Crystal record: Fe6Al2N (P4/mmm)

Fe6Al2N was derived from Fe6Ga2N (P4/mmm; itself a constructed crystal) by replacing Ga by Al.

We optimised the atoms and lattice with plane-wave PBEsol in VASP, keeping the symmetry. We then ran the hybrid HSE06 (VASP) on the result. For comparison we relaxed it with the machine-learned potential PET-OMat-S.

Computing times, on virtual CPUs of a shared Intel Xeon server
Method | k-points | One run
PBEsol (VASP) | 8×8×4 | not given
HLE17 (VASP) | 8×8×4 | not given
r2SCAN (VASP) | 8×8×4 | not given
HSE06 (VASP) | 5×5×2 | not given
PET-OMat-S | n/a | under 1 s on 1 CPU
PBEsol+DMFT (w2dynamics) | 12×12×6 | 19 min on 8 CPUs
One run is the wall time to compute the 9-atom cell from scratch, at fixed geometry with those k-points, plus any analysis of its bands, orbitals and charges, which differs between methods. DMFT's k-points and times are for primitive cells, which can have fewer atoms, and one run covers its bands and all the iterations of its loop.

The anisotropy is the energy with the spins across an axis, as a mean over such directions, less that with them along it. Here that axis is the crystal's main axis of symmetry. It is the spin-orbit part alone, with no dipolar or shape energy, for a perfectly ordered crystal at 0 K, from the magnetic force theorem on a finer k-mesh than the one listed (in the first method, 17×17×9). In tests on 17 metals, PBEsol gave the measured sign for 16, but came within a factor of two for only 10. The spins were started parallel, and another order may lie lower.

{"space_group": "P4/mmm (No. 123)", "abc_angstrom": [3.714, 3.714, 6.966], "angles": [90, 90, 90], "sites": [["N", "1a", 0, 0, 0], ["Fe", "2e", 0, 0.5, 0.5], ["Fe", "2f", 0, 0.5, 0], ["Fe", "2g", 0, 0, 0.27], ["Al", "2h", 0.5, 0.5, 0.2516]]}

Method | Formation energy (eV/atom) | Spin moment per atom (μB) | Volume per atom (Å³) | Magnetocrystalline anisotropy (positive for an easy axis), in meV/atom
PBEsol | −0.301 | 0.96 | 10.68 | −0.016
HSE06 | n/a | 1.33 | n/a | n/a
PET-OMat-S | −0.233 | n/a | 11.07 | n/a

It has no band gap in PBEsol, and the states at the Fermi level are mainly Fe d. Dynamical mean-field theory (PBEsol+DMFT in w2dynamics; U = 7.2 eV and J = 0.82 eV on Fe d; a static U of 6 eV on N p) describes the paramagnet at 600 K. Such results depend on U and J, and some true Mott insulators stay metals. The paramagnet is a metal whose quasiparticles are damped, so its mass enhancement is rough. It has a mass enhancement of 3.2 and unscreened d moments of up to 1.6 μB.

At 0 K, PET-OMat-S finds no imaginary vibration in a supercell of 36 atoms.